Relaxed crystal structures

PbS (Pm-3m), relaxed in r2SCAN:
{"group": "Pm-3m", "cell": {"a": 3.641}, "sites": [["Pb", "1a", 0, 0, 0], ["S", "1b", 0.5, 0.5, 0.5]]}

YSb (Pm-3m), relaxed in r2SCAN:
{"group": "Pm-3m", "cell": {"a": 3.803}, "sites": [["Y", "1a", 0, 0, 0], ["Sb", "1b", 0.5, 0.5, 0.5]]}

YSb (Fm-3m), relaxed in PBEsol:
{"group": "Fm-3m", "cell": {"a": 6.117}, "sites": [["Y", "4a", 0, 0, 0], ["Sb", "4b", 0.5, 0.5, 0.5]]}
